Relaxed structures from a DFT study of the etch step (*O)2SiF2 + HF(g) + H2O(g) → (*O)SiF3 + *OH + H2O(g) (HF breaking the Si-O back bond, with H2O as the proton's relay; once the site has reacted with 1 HF) on amorphous SiO2 with 4.1 OH per nm²

They can include metastable forms and reference structures, such as a clean host or a free molecule. Learned potentials proposed many of the starting structures, and made any amorphous part.

A slab (F3H15O60Si29), relaxed in r2SCAN+rVV10 with the first 34 atoms held:
107
Lattice="12.0481 0 0 -0.1842 12.0409 0 0 0 27.5" pbc="T T F"
H 6.495 8.504 6
H 1.397 2.37 6.221
H 5.891 4.253 6.189
H 11.44 11.547 6.235
O 0.269 11.591 6.618
O 0.771 2.226 6.933
O 8.161 3.645 7.092
H 10.633 4.226 7.212
Si 6.606 3.958 7.436
Si 6.571 8.685 7.449
Si 0.771 0.764 7.654
O 7.192 10.182 7.743
H 2.94 4.14 7.884
Si 9.444 3.98 8.027
O 5.941 2.668 8.148
O 7.549 7.546 8.092
O 5.076 8.57 8.086
O 2.237 0.405 8.21
O 6.488 5.182 8.481
O 9.145 0.083 8.704
O 11.695 0.874 8.784
O 9.067 5.368 8.81
O 3.884 10.753 8.875
O 9.703 2.679 8.951
Si 7.654 6.183 8.968
Si 7.948 10.878 9
Si 3.326 0.06 9.347
Si 10.2 1.178 9.301
Si 4.285 9.267 9.312
O 8.806 9.659 9.647
O 2.968 8.441 9.835
O 6.863 11.426 10.101
O 5.329 9.28 10.562
O 2.308 11.819 10.685
Si 2.984 4.282 9.338
O 2.914 5.873 9.508
O 4.461 1.171 9.654
Si 5.349 2.522 9.661
O 4.373 3.761 9.975
O 1.799 3.544 10.161
O 7.371 6.443 10.544
Si 2.907 7.031 10.6
O 6.505 2.619 10.797
O 10.29 1.036 10.899
Si 9.174 9.507 11.216
O 1.542 6.964 11.433
O 11.687 3.169 11.479
O 4.254 6.986 11.511
O 10.632 10.097 11.473
O 9.009 3.159 11.725
Si 1.24 3.269 11.661
O 9.084 7.972 11.72
Si 7.06 11.486 11.716
Si 10.395 2.311 11.898
Si 5.032 8.367 11.902
Si 7.576 2.436 11.999
Si 7.746 7.07 11.984
Si 1.978 0.259 12.139
O 7.909 0.857 12.074
O 8.101 10.322 12.103
O 1.929 1.898 12.237
H 10.807 6.74 12.176
O 11.329 5.953 12.385
O 0.295 11.789 12.391
O 6.468 7.941 12.525
O 1.492 4.581 12.621
Si 0.883 6.101 12.628
O 5.794 11.333 12.716
Si 11.324 10.637 12.829
O 4.015 9.153 12.87
O 8.14 6.022 13.128
O 2.706 11.514 13.222
O 10.645 1.832 13.404
O -0.02 9.306 13.413
O 7.097 2.831 13.49
H 10.53 4.656 13.704
Si 3.304 10.17 13.918
O 10.263 11.284 13.876
O 1.178 6.962 13.973
O 9.919 4.554 14.447
Si 5.818 11.37 14.374
Si 10.202 0.737 14.505
Si 0.846 8.469 14.495
Si 8.908 5.809 14.555
O 2.195 9.325 14.741
O 8.643 0.992 14.834
O 6.101 0.84 14.893
Si 7.3 1.935 14.86
O 9.701 7.196 14.92
O 6.981 10.382 14.942
H 7.915 10.611 14.909
O 4.456 10.7 14.909
H 6.06 7.359 14.969
H 6.343 8.834 15.366
O 7.822 5.453 15.695
O 5.938 7.998 15.681
O 11.133 0.807 15.817
O -0.071 8.32 15.818
H 7.424 3.819 16.051
Si 10.423 8.007 16.113
O 7.25 2.861 16.151
F 9.652 9.37 16.282
H 11.004 1.522 16.443
H 7.738 6.038 16.489
H 6.728 7.591 16.816
F 7.378 7.225 17.477
F 10.342 7.204 17.453

A slab (F3H15O60Si29), relaxed in r2SCAN+rVV10 with the first 34 atoms held:
107
Lattice="12.0481 0 0 -0.1842 12.0409 0 0 0 27.5" pbc="T T F"
H 6.495 8.504 6
H 1.397 2.37 6.221
H 5.891 4.253 6.189
H 11.44 11.547 6.235
O 0.269 11.591 6.618
O 0.771 2.226 6.933
O 8.161 3.645 7.092
H 10.633 4.226 7.212
Si 6.606 3.958 7.436
Si 6.571 8.685 7.449
Si 0.771 0.764 7.654
O 7.192 10.182 7.743
H 2.94 4.14 7.884
Si 9.444 3.98 8.027
O 5.941 2.668 8.148
O 7.549 7.546 8.092
O 5.076 8.57 8.086
O 2.237 0.405 8.21
O 6.488 5.182 8.481
O 9.145 0.083 8.704
O 11.695 0.874 8.784
O 9.067 5.368 8.81
O 3.884 10.753 8.875
O 9.703 2.679 8.951
Si 7.654 6.183 8.968
Si 7.948 10.878 9
Si 3.326 0.06 9.347
Si 10.2 1.178 9.301
Si 4.285 9.267 9.312
O 8.806 9.659 9.647
O 2.968 8.441 9.835
O 6.863 11.426 10.101
O 5.329 9.28 10.562
O 2.308 11.819 10.685
Si 2.981 4.281 9.339
O 2.9 5.87 9.516
O 4.46 1.172 9.655
Si 5.347 2.524 9.66
O 4.372 3.763 9.974
O 1.797 3.534 10.16
O 7.377 6.442 10.543
Si 2.911 7.032 10.604
O 6.503 2.621 10.797
O 10.288 1.034 10.899
Si 9.179 9.505 11.215
O 1.55 6.974 11.447
O 11.689 3.162 11.486
O 4.263 6.983 11.505
O 10.636 10.1 11.471
O 9.008 3.157 11.726
Si 1.241 3.267 11.662
O 9.093 7.971 11.717
Si 7.064 11.481 11.714
Si 10.393 2.309 11.9
Si 5.044 8.361 11.902
Si 7.573 2.436 11.998
Si 7.751 7.07 11.984
Si 1.98 0.259 12.139
O 7.902 0.856 12.074
O 8.112 10.326 12.104
O 1.935 1.898 12.242
H 10.802 6.73 12.166
O 11.331 5.947 12.374
O 0.296 11.795 12.393
O 6.484 7.954 12.509
O 1.494 4.581 12.617
Si 0.881 6.1 12.627
O 5.8 11.319 12.719
Si 11.328 10.637 12.826
O 4.016 9.147 12.864
O 8.156 6.016 13.117
O 2.706 11.509 13.223
O 10.637 1.825 13.405
O -0.004 9.31 13.403
O 7.091 2.825 13.49
H 10.515 4.663 13.697
Si 3.303 10.16 13.908
O 10.27 11.275 13.885
O 1.163 6.954 13.981
O 9.917 4.558 14.45
Si 5.819 11.361 14.37
Si 10.196 0.73 14.505
Si 0.843 8.467 14.492
Si 8.893 5.807 14.557
O 2.202 9.313 14.746
O 8.633 0.976 14.83
O 6.093 0.831 14.892
Si 7.294 1.928 14.857
O 9.693 7.193 14.932
H 7.907 10.602 14.933
O 4.454 10.685 14.912
O 6.972 10.378 14.971
O 7.818 5.438 15.699
O 11.119 0.81 15.824
O -0.076 8.335 15.815
H 6.254 9.105 15.905
H 7.418 3.813 16.048
O 7.249 2.852 16.149
Si 10.428 7.981 16.129
H 11.004 1.553 16.419
O 5.79 8.408 16.415
F 9.643 9.328 16.358
H 7.692 6.05 16.464
H 5.084 8.857 16.89
H 6.76 7.702 17.177
F 10.403 7.147 17.453
F 7.501 7.164 17.571

A slab (F3H15O60Si29), relaxed in r2SCAN+rVV10 with the first 34 atoms held:
107
Lattice="12.0481 0 0 -0.1842 12.0409 0 0 0 27.5" pbc="T T F"
H 6.495 8.504 6
H 1.397 2.37 6.221
H 5.891 4.253 6.189
H 11.44 11.547 6.235
O 0.269 11.591 6.618
O 0.771 2.226 6.933
O 8.161 3.645 7.092
H 10.633 4.226 7.212
Si 6.606 3.958 7.436
Si 6.571 8.685 7.449
Si 0.771 0.764 7.654
O 7.192 10.182 7.743
H 2.94 4.14 7.884
Si 9.444 3.98 8.027
O 5.941 2.668 8.148
O 7.549 7.546 8.092
O 5.076 8.57 8.086
O 2.237 0.405 8.21
O 6.488 5.182 8.481
O 9.145 0.083 8.704
O 11.695 0.874 8.784
O 9.067 5.368 8.81
O 3.884 10.753 8.875
O 9.703 2.679 8.951
Si 7.654 6.183 8.968
Si 7.948 10.878 9
Si 3.326 0.06 9.347
Si 10.2 1.178 9.301
Si 4.285 9.267 9.312
O 8.806 9.659 9.647
O 2.968 8.441 9.835
O 6.863 11.426 10.101
O 5.329 9.28 10.562
O 2.308 11.819 10.685
Si 2.98 4.28 9.338
O 2.907 5.87 9.51
O 4.463 1.17 9.657
Si 5.347 2.525 9.658
O 4.371 3.761 9.975
O 1.798 3.531 10.157
O 7.373 6.446 10.541
Si 2.908 7.03 10.601
O 6.515 2.633 10.782
O 10.278 1.032 10.901
Si 9.185 9.505 11.214
O 1.541 6.959 11.434
O 11.691 3.153 11.482
O 4.26 6.983 11.505
O 10.64 10.099 11.475
Si 1.244 3.259 11.66
O 9.088 7.977 11.719
Si 7.059 11.484 11.711
O 9.014 3.145 11.767
Si 10.404 2.295 11.916
Si 5.039 8.362 11.903
Si 7.564 2.444 11.998
Si 7.748 7.071 11.982
Si 1.991 0.252 12.146
O 7.88 0.862 12.079
O 8.118 10.333 12.113
O 1.936 1.891 12.24
H 10.801 6.714 12.227
O 11.336 5.93 12.409
O 0.314 11.772 12.407
O 6.485 7.964 12.508
O 1.504 4.571 12.614
Si 0.889 6.089 12.629
O 5.801 11.295 12.714
Si 11.333 10.625 12.837
O 4.011 9.145 12.866
O 8.157 6.014 13.104
O 2.731 11.515 13.227
O 10.686 1.799 13.412
O -0.02 9.289 13.419
O 7.03 2.835 13.478
H 10.488 4.619 13.781
Si 3.314 10.161 13.92
O 10.272 11.27 13.887
O 1.199 6.95 13.971
H 7.78 10.224 14.291
Si 5.831 11.338 14.367
Si 10.196 0.726 14.518
O 9.851 4.536 14.503
Si 0.856 8.454 14.492
Si 8.851 5.809 14.572
O 2.196 9.325 14.743
O 8.63 1.023 14.78
Si 7.278 1.92 14.813
O 6.085 0.818 14.89
O 9.704 7.187 14.901
O 7.094 10.467 14.925
O 4.473 10.67 14.92
O 7.769 5.617 15.734
O -0.052 8.284 15.82
O 11.031 0.821 15.885
H 7.477 4.707 15.924
O 7.275 2.915 16.086
Si 10.499 7.798 16.159
H 7.767 10.994 16.535
H 10.591 1.273 16.62
F 9.703 9.063 16.681
H 7.809 2.58 16.833
F 10.558 6.779 17.347
O 8.076 11.262 17.423
H 8.673 0.561 17.58
H 8.757 10.619 17.648
F 8.969 1.52 17.68

A slab (F3H13O59Si29), relaxed in r2SCAN+rVV10 with the first 34 atoms held:
104
Lattice="12.0481 0 0 -0.1842 12.0409 0 0 0 27.5" pbc="T T F"
H 6.495 8.504 6
H 1.397 2.37 6.221
H 5.891 4.253 6.189
H 11.44 11.547 6.235
O 0.269 11.591 6.618
O 0.771 2.226 6.933
O 8.161 3.645 7.092
H 10.633 4.226 7.212
Si 6.606 3.958 7.436
Si 6.571 8.685 7.449
Si 0.771 0.764 7.654
O 7.192 10.182 7.743
H 2.94 4.14 7.884
Si 9.444 3.98 8.027
O 5.941 2.668 8.148
O 7.549 7.546 8.092
O 5.076 8.57 8.086
O 2.237 0.405 8.21
O 6.488 5.182 8.481
O 9.145 0.083 8.704
O 11.695 0.874 8.784
O 9.067 5.368 8.81
O 3.884 10.753 8.875
O 9.703 2.679 8.951
Si 7.654 6.183 8.968
Si 7.948 10.878 9
Si 3.326 0.06 9.347
Si 10.2 1.178 9.301
Si 4.285 9.267 9.312
O 8.806 9.659 9.647
O 2.968 8.441 9.835
O 6.863 11.426 10.101
O 5.329 9.28 10.562
O 2.308 11.819 10.685
Si 2.973 4.278 9.342
O 2.861 5.864 9.536
O 4.457 1.175 9.654
Si 5.346 2.525 9.659
O 4.368 3.764 9.974
O 1.792 3.513 10.158
O 7.327 6.391 10.54
Si 2.895 7.036 10.616
O 6.513 2.619 10.786
O 10.335 1.076 10.905
Si 9.184 9.465 11.215
O 11.669 3.276 11.511
O 1.552 6.976 11.493
O 4.254 6.981 11.504
O 10.659 10.002 11.524
Si 1.246 3.276 11.669
O 9.022 7.936 11.669
Si 7.091 11.478 11.713
O 9.008 3.176 11.758
Si 10.407 2.344 11.913
Si 5.022 8.369 11.892
O 7.944 0.858 12.049
Si 7.572 2.428 11.996
H 10.974 5.324 11.999
Si 7.69 7.055 11.964
Si 1.98 0.236 12.15
O 8.146 10.332 12.096
O 1.863 1.876 12.241
O 0.326 11.7 12.429
O 6.458 7.981 12.496
O 1.569 4.581 12.615
O 11.357 6.006 12.56
Si 0.928 6.095 12.697
O 5.845 11.32 12.733
O 3.989 9.175 12.817
Si 11.313 10.585 12.882
O 8.017 6.026 13.162
O 2.765 11.561 13.236
O 10.684 1.872 13.419
O 7.047 2.783 13.478
O -0.077 9.307 13.607
H 10.428 6.93 13.765
O 10.226 11.317 13.847
Si 3.349 10.191 13.9
O 1.174 6.966 14.043
Si 5.903 11.291 14.391
Si 10.219 0.758 14.5
O 9.904 7.286 14.508
Si 0.897 8.48 14.589
Si 8.476 6.52 14.666
O 2.249 9.349 14.722
H 8.019 10.585 14.763
O 6.156 0.759 14.942
O 8.682 1.074 14.858
Si 7.278 1.921 14.86
O 7.103 10.324 14.914
O 4.53 10.628 14.903
H 7.294 8.401 15.188
O 7.414 7.465 15.411
O 8.622 5.148 15.556
O 11.169 0.784 15.804
H 7.536 3.79 15.971
O 7.163 2.901 16.116
O 0.233 8.352 16.054
F 9.901 9.471 16.319
H 9.093 5.309 16.381
H 10.985 1.403 16.511
Si 10.971 8.511 16.945
F 10.308 7.122 17.28
F 11.383 9.128 18.324

A slab (F3H13O59Si29), relaxed in r2SCAN+rVV10 with the first 34 atoms held:
104
Lattice="12.0481 0 0 -0.1842 12.0409 0 0 0 27.5" pbc="T T F"
H 6.495 8.504 6
H 1.397 2.37 6.221
H 5.891 4.253 6.189
H 11.44 11.547 6.235
O 0.269 11.591 6.618
O 0.771 2.226 6.933
O 8.161 3.645 7.092
H 10.633 4.226 7.212
Si 6.606 3.958 7.436
Si 6.571 8.685 7.449
Si 0.771 0.764 7.654
O 7.192 10.182 7.743
H 2.94 4.14 7.884
Si 9.444 3.98 8.027
O 5.941 2.668 8.148
O 7.549 7.546 8.092
O 5.076 8.57 8.086
O 2.237 0.405 8.21
O 6.488 5.182 8.481
O 9.145 0.083 8.704
O 11.695 0.874 8.784
O 9.067 5.368 8.81
O 3.884 10.753 8.875
O 9.703 2.679 8.951
Si 7.654 6.183 8.968
Si 7.948 10.878 9
Si 3.326 0.06 9.347
Si 10.2 1.178 9.301
Si 4.285 9.267 9.312
O 8.806 9.659 9.647
O 2.968 8.441 9.835
O 6.863 11.426 10.101
O 5.329 9.28 10.562
O 2.308 11.819 10.685
Si 2.973 4.278 9.342
O 2.861 5.863 9.536
O 4.457 1.175 9.654
Si 5.347 2.525 9.659
O 4.369 3.765 9.974
O 1.792 3.513 10.158
O 7.327 6.391 10.54
Si 2.895 7.036 10.616
O 6.514 2.618 10.785
O 10.335 1.076 10.905
Si 9.184 9.465 11.215
O 11.669 3.275 11.511
O 1.552 6.976 11.493
O 4.253 6.98 11.504
O 10.658 10.001 11.526
Si 1.246 3.275 11.669
O 9.021 7.935 11.669
Si 7.091 11.478 11.713
O 9.008 3.176 11.76
Si 10.407 2.344 11.913
Si 5.022 8.369 11.892
O 7.944 0.857 12.049
Si 7.572 2.428 11.996
H 10.973 5.325 11.998
Si 7.69 7.054 11.964
Si 1.98 0.235 12.15
O 8.146 10.331 12.096
O 1.863 1.875 12.241
O 0.326 11.7 12.429
O 6.458 7.98 12.497
O 1.569 4.581 12.615
O 11.357 6.006 12.56
Si 0.928 6.095 12.697
O 5.845 11.321 12.732
O 3.989 9.175 12.817
Si 11.313 10.585 12.883
O 8.016 6.025 13.161
O 2.764 11.561 13.236
O 10.686 1.871 13.418
O 7.045 2.783 13.477
O -0.077 9.308 13.609
H 10.428 6.928 13.763
O 10.225 11.317 13.848
Si 3.349 10.191 13.9
O 1.173 6.966 14.043
Si 5.904 11.291 14.39
Si 10.219 0.759 14.5
O 9.905 7.284 14.506
Si 0.898 8.479 14.59
Si 8.478 6.517 14.665
O 2.249 9.348 14.722
H 8.019 10.582 14.755
O 6.156 0.759 14.942
O 8.682 1.076 14.858
Si 7.277 1.922 14.86
O 7.104 10.324 14.913
O 4.53 10.629 14.903
H 7.295 8.397 15.19
O 7.416 7.461 15.412
O 8.626 5.144 15.553
O 11.168 0.784 15.805
H 7.537 3.79 15.972
O 7.16 2.902 16.115
O 0.234 8.35 16.055
F 9.898 9.462 16.326
H 9.101 5.304 16.376
H 10.978 1.397 16.516
Si 10.972 8.502 16.947
F 10.313 7.109 17.275
F 11.382 9.113 18.329

A slab (F3H13O59Si29), relaxed in r2SCAN+rVV10 with the first 34 atoms held:
104
Lattice="12.0481 0 0 -0.1842 12.0409 0 0 0 27.5" pbc="T T F"
H 6.495 8.504 6
H 1.397 2.37 6.221
H 5.891 4.253 6.189
H 11.44 11.547 6.235
O 0.269 11.591 6.618
O 0.771 2.226 6.933
O 8.161 3.645 7.092
H 10.633 4.226 7.212
Si 6.606 3.958 7.436
Si 6.571 8.685 7.449
Si 0.771 0.764 7.654
O 7.192 10.182 7.743
H 2.94 4.14 7.884
Si 9.444 3.98 8.027
O 5.941 2.668 8.148
O 7.549 7.546 8.092
O 5.076 8.57 8.086
O 2.237 0.405 8.21
O 6.488 5.182 8.481
O 9.145 0.083 8.704
O 11.695 0.874 8.784
O 9.067 5.368 8.81
O 3.884 10.753 8.875
O 9.703 2.679 8.951
Si 7.654 6.183 8.968
Si 7.948 10.878 9
Si 3.326 0.06 9.347
Si 10.2 1.178 9.301
Si 4.285 9.267 9.312
O 8.806 9.659 9.647
O 2.968 8.441 9.835
O 6.863 11.426 10.101
O 5.329 9.28 10.562
O 2.308 11.819 10.685
Si 2.982 4.285 9.342
O 2.881 5.872 9.529
O 4.454 1.176 9.652
Si 5.345 2.524 9.659
O 4.378 3.772 9.97
O 1.809 3.533 10.171
O 7.317 6.446 10.523
Si 2.897 7.037 10.615
O 6.495 2.607 10.802
O 10.3 1.057 10.905
Si 9.19 9.471 11.213
O 11.671 3.213 11.449
O 1.538 6.982 11.47
O 4.251 6.986 11.514
O 10.664 10.012 11.518
O 8.986 3.169 11.728
Si 1.222 3.28 11.663
O 9.059 7.929 11.695
Si 7.085 11.467 11.717
Si 10.389 2.352 11.888
Si 5.024 8.374 11.896
Si 7.564 2.424 12.003
Si 7.692 7.063 11.959
O 7.915 0.848 12.078
O 8.144 10.32 12.092
Si 1.992 0.25 12.151
O 1.868 1.886 12.243
H 10.816 6.756 12.195
O 0.354 11.68 12.448
O 11.328 5.989 12.49
O 6.465 7.987 12.513
O 1.487 4.588 12.632
Si 0.893 6.116 12.675
O 5.843 11.278 12.739
O 3.984 9.171 12.823
Si 11.316 10.587 12.885
O 7.993 5.956 13.078
O 2.797 11.587 13.229
O 10.649 1.897 13.405
O 7.074 2.795 13.498
O -0.126 9.268 13.597
Si 3.349 10.206 13.893
O 10.243 11.331 13.852
O 1.208 6.972 14.025
H 10.463 5.411 14.064
Si 5.908 11.282 14.397
Si 10.234 0.777 14.493
Si 8.501 6.193 14.619
Si 0.89 8.474 14.57
O 2.215 9.387 14.698
O 9.871 5.373 14.833
H 8.029 8.434 14.85
O 6.165 0.758 14.926
O 8.69 1.041 14.882
Si 7.301 1.913 14.868
O 8.739 7.777 14.893
O 7.125 10.344 14.938
O 4.532 10.616 14.907
H 7.993 10.759 15.002
O 7.36 5.583 15.628
O 11.21 0.829 15.777
H 7.236 3.842 15.971
O 0.209 8.317 16.024
O 7.217 2.881 16.134
H 11.152 1.578 16.372
H 7.221 6.07 16.443
F 10.159 9.827 16.481
Si 11.127 8.739 17.064
F 10.286 7.498 17.513
F 11.795 9.341 18.346

A slab (F3H13O59Si29), relaxed in r2SCAN+rVV10 with the first 34 atoms held:
104
Lattice="12.0481 0 0 -0.1842 12.0409 0 0 0 27.5" pbc="T T F"
H 6.495 8.504 6
H 1.397 2.37 6.221
H 5.891 4.253 6.189
H 11.44 11.547 6.235
O 0.269 11.591 6.618
O 0.771 2.226 6.933
O 8.161 3.645 7.092
H 10.633 4.226 7.212
Si 6.606 3.958 7.436
Si 6.571 8.685 7.449
Si 0.771 0.764 7.654
O 7.192 10.182 7.743
H 2.94 4.14 7.884
Si 9.444 3.98 8.027
O 5.941 2.668 8.148
O 7.549 7.546 8.092
O 5.076 8.57 8.086
O 2.237 0.405 8.21
O 6.488 5.182 8.481
O 9.145 0.083 8.704
O 11.695 0.874 8.784
O 9.067 5.368 8.81
O 3.884 10.753 8.875
O 9.703 2.679 8.951
Si 7.654 6.183 8.968
Si 7.948 10.878 9
Si 3.326 0.06 9.347
Si 10.2 1.178 9.301
Si 4.285 9.267 9.312
O 8.806 9.659 9.647
O 2.968 8.441 9.835
O 6.863 11.426 10.101
O 5.329 9.28 10.562
O 2.308 11.819 10.685
Si 2.985 4.282 9.341
O 2.883 5.87 9.527
O 4.454 1.176 9.653
Si 5.347 2.523 9.659
O 4.381 3.771 9.971
O 1.814 3.527 10.169
O 7.323 6.436 10.529
Si 2.899 7.036 10.611
O 6.503 2.605 10.795
O 10.305 1.057 10.905
Si 9.187 9.47 11.214
O 11.674 3.213 11.443
O 1.539 6.984 11.463
O 4.252 6.984 11.511
O 10.663 10.004 11.527
O 8.993 3.167 11.74
Si 1.224 3.277 11.661
O 9.06 7.927 11.69
Si 7.082 11.471 11.714
Si 10.397 2.35 11.892
Si 5.026 8.371 11.894
Si 7.568 2.422 12
Si 7.697 7.059 11.964
O 7.924 0.847 12.073
O 8.136 10.316 12.091
Si 1.988 0.245 12.152
O 1.861 1.881 12.241
H 10.821 6.751 12.161
O 11.33 5.988 12.468
O 6.466 7.984 12.51
O 0.353 11.667 12.464
O 1.492 4.588 12.623
Si 0.894 6.113 12.662
O 5.834 11.298 12.73
O 3.99 9.17 12.823
Si 11.301 10.586 12.897
O 8.007 5.974 13.103
O 2.8 11.586 13.227
O 10.675 1.895 13.406
O 7.064 2.794 13.488
O 11.898 9.275 13.637
O 10.205 11.329 13.842
Si 3.354 10.206 13.89
O 1.202 6.972 14.012
H 10.497 5.525 14.072
Si 5.902 11.295 14.388
Si 10.229 0.789 14.49
Si 8.515 6.266 14.637
Si 0.894 8.468 14.57
O 2.215 9.387 14.689
H 8.018 10.697 14.759
O 6.154 0.767 14.927
O 8.68 1.048 14.859
Si 7.293 1.921 14.864
O 9.929 5.532 14.859
O 8.676 7.866 14.885
H 7.922 8.474 14.861
O 7.128 10.355 14.907
O 4.534 10.618 14.907
O 7.402 5.617 15.652
O 11.213 0.95 15.757
H 7.253 3.854 15.96
O 0.254 8.29 16.044
O 7.201 2.895 16.124
H 11.132 0.314 16.47
H 7.322 6.047 16.507
F 10.49 10.065 16.664
Si 11.263 8.775 17.142
F 10.222 7.669 17.501
F -0.03 9.168 18.456

A slab (F3H13O59Si29), relaxed in r2SCAN+rVV10 with the first 34 atoms held:
104
Lattice="12.0481 0 0 -0.1842 12.0409 0 0 0 27.5" pbc="T T F"
H 6.495 8.504 6
H 1.397 2.37 6.221
H 5.891 4.253 6.189
H 11.44 11.547 6.236
O 0.269 11.59 6.618
O 0.771 2.226 6.933
O 8.161 3.645 7.092
H 10.634 4.226 7.212
Si 6.606 3.958 7.436
Si 6.571 8.685 7.449
Si 0.771 0.764 7.654
O 7.192 10.182 7.744
H 2.94 4.14 7.884
Si 9.444 3.98 8.027
O 5.941 2.668 8.148
O 7.549 7.546 8.092
O 5.076 8.57 8.086
O 2.237 0.405 8.21
O 6.488 5.182 8.481
O 9.145 0.083 8.704
O 11.695 0.874 8.784
O 9.067 5.368 8.81
O 3.884 10.753 8.875
O 9.703 2.679 8.951
Si 7.654 6.183 8.968
Si 7.948 10.878 9
Si 3.326 0.06 9.346
Si 10.2 1.178 9.301
Si 4.285 9.267 9.312
O 8.806 9.659 9.647
O 2.968 8.441 9.835
O 6.863 11.426 10.101
O 5.329 9.28 10.562
O 2.308 11.819 10.685
Si 2.985 4.283 9.342
O 2.902 5.873 9.521
O 4.457 1.173 9.652
Si 5.35 2.521 9.661
O 4.377 3.763 9.974
O 1.803 3.545 10.172
O 7.31 6.45 10.522
Si 2.891 7.035 10.609
O 6.505 2.604 10.799
O 10.297 1.051 10.905
Si 9.197 9.47 11.212
O 11.659 3.215 11.447
O 1.516 6.962 11.44
O 4.235 6.991 11.527
O 10.674 9.99 11.535
Si 1.21 3.28 11.66
O 9.059 7.926 11.687
Si 7.084 11.463 11.719
O 8.989 3.153 11.771
Si 10.395 2.333 11.905
Si 5.015 8.379 11.896
Si 7.555 2.419 12.02
Si 7.688 7.074 11.953
O 7.905 0.843 12.095
O 8.144 10.311 12.087
Si 1.991 0.248 12.151
O 1.846 1.882 12.234
H 10.806 6.748 12.223
O 11.323 5.995 12.542
O 6.455 7.988 12.516
O 0.377 11.635 12.469
O 1.481 4.584 12.634
Si 0.894 6.114 12.669
O 5.839 11.254 12.73
O 3.979 9.181 12.822
Si 11.309 10.573 12.909
O 7.996 5.966 13.072
O 2.825 11.621 13.222
O 10.701 1.856 13.404
O 7.03 2.806 13.498
O 11.885 9.251 13.659
Si 3.366 10.238 13.884
O 10.229 11.321 13.852
O 1.252 6.985 14.001
H 10.442 5.366 14.142
Si 5.934 11.272 14.392
Si 10.213 0.764 14.503
H 7.475 9.612 14.537
Si 8.471 6.165 14.62
Si 0.925 8.476 14.566
O 2.218 9.426 14.677
O 8.573 7.79 14.793
O 6.175 0.743 14.924
O 8.709 1.169 14.887
Si 7.273 1.931 14.877
O 9.828 5.341 14.894
O 7.209 10.452 14.931
O 4.539 10.628 14.909
H 9.01 8.137 15.581
O 7.391 5.549 15.68
O 11.179 0.769 15.799
H 6.622 6.084 15.887
H 7.212 3.831 16.046
O 0.335 8.262 16.056
O 7.098 2.872 16.156
H 11.05 1.446 16.464
F 10.038 8.658 17.078
Si 11.592 8.651 17.37
F -0.072 10.064 17.908
F 11.85 7.597 18.492

A slab (F3H13O59Si29), relaxed in r2SCAN+rVV10 with the first 34 atoms held:
104
Lattice="12.0481 0 0 -0.1842 12.0409 0 0 0 27.5" pbc="T T F"
H 6.495 8.504 6
H 1.397 2.37 6.221
H 5.891 4.253 6.189
H 11.44 11.547 6.235
O 0.269 11.591 6.618
O 0.771 2.226 6.933
O 8.161 3.645 7.092
H 10.633 4.226 7.212
Si 6.606 3.958 7.436
Si 6.571 8.685 7.449
Si 0.771 0.764 7.654
O 7.192 10.182 7.743
H 2.94 4.14 7.884
Si 9.444 3.98 8.027
O 5.941 2.668 8.148
O 7.549 7.546 8.092
O 5.076 8.57 8.086
O 2.237 0.405 8.21
O 6.488 5.182 8.481
O 9.145 0.083 8.704
O 11.695 0.874 8.784
O 9.067 5.368 8.81
O 3.884 10.753 8.875
O 9.703 2.679 8.951
Si 7.654 6.183 8.968
Si 7.948 10.878 9
Si 3.326 0.06 9.347
Si 10.2 1.178 9.301
Si 4.285 9.267 9.312
O 8.806 9.659 9.647
O 2.968 8.441 9.835
O 6.863 11.426 10.101
O 5.329 9.28 10.562
O 2.308 11.819 10.685
Si 2.984 4.28 9.342
O 2.891 5.869 9.527
O 4.457 1.174 9.651
Si 5.35 2.521 9.661
O 4.378 3.765 9.973
O 1.805 3.533 10.167
O 7.311 6.447 10.524
Si 2.893 7.035 10.61
O 6.505 2.603 10.797
O 10.294 1.05 10.904
Si 9.195 9.472 11.213
O 11.659 3.213 11.442
O 1.522 6.972 11.448
O 4.24 6.989 11.522
O 10.67 9.995 11.539
Si 1.209 3.274 11.655
O 9.059 7.927 11.687
Si 7.081 11.463 11.719
O 8.987 3.154 11.77
Si 10.393 2.334 11.903
Si 5.016 8.378 11.895
Si 7.554 2.418 12.019
Si 7.69 7.074 11.954
O 7.904 0.842 12.095
O 8.138 10.308 12.088
Si 1.989 0.245 12.151
O 1.845 1.879 12.235
H 10.807 6.748 12.2
O 11.321 5.989 12.511
O 6.457 7.988 12.516
O 0.373 11.636 12.469
O 1.481 4.583 12.624
Si 0.891 6.11 12.662
O 5.834 11.257 12.73
O 3.98 9.176 12.822
Si 11.306 10.575 12.915
O 8.002 5.972 13.077
O 2.819 11.612 13.223
O 10.699 1.861 13.402
O 7.026 2.805 13.496
O 11.883 9.25 13.657
Si 3.36 10.229 13.886
O 10.229 11.326 13.859
O 1.23 6.972 14.004
H 10.453 5.361 14.09
Si 5.926 11.271 14.392
Si 10.213 0.771 14.504
H 7.476 9.618 14.529
Si 8.498 6.166 14.618
Si 0.915 8.471 14.567
O 2.214 9.411 14.676
O 8.598 7.792 14.8
O 6.17 0.742 14.925
O 8.706 1.172 14.882
Si 7.268 1.93 14.876
O 9.866 5.351 14.865
O 7.202 10.452 14.93
O 4.533 10.626 14.909
H 9.021 8.101 15.609
O 7.44 5.542 15.696
O 11.177 0.791 15.801
H 6.667 6.069 15.909
H 7.236 3.825 16.052
O 0.316 8.285 16.058
O 7.086 2.87 16.155
H 11.082 1.512 16.426
F 0.073 5.901 17.109
Si 11.748 7.413 17.23
F 10.175 7.544 17.21
F 0.19 7.936 18.617
